Relaxed structures from a DFT study of a free-standing 0.62 nm diameter [100] nanowire of W (Im-3m); 6 atoms per repeat

They can include metastable forms, forms that only their symmetry keeps from distorting, and reference structures, such as a clean host or a free molecule. Many lattices were held, and may come from another functional.

A wire (6 W atoms), relaxed in PBEsol:
6
Lattice="3.1728 0 0 0 16 0 0 -8 13.8564" pbc="T F F"
W 0 4 5.89
W 1.586 1.86 5.991
W 1.586 6.14 5.991
W 0 1.86 7.866
W 0 6.14 7.866
W 1.586 4 7.967

A wire (6 W atoms), relaxed in r2SCAN:
6
Lattice="3.1728 0 0 0 16 0 0 -8 13.8564" pbc="T F F"
W 0 4 5.89
W 1.586 1.834 5.994
W 1.586 6.166 5.994
W 0 1.834 7.863
W 0 6.166 7.863
W 1.586 4 7.966
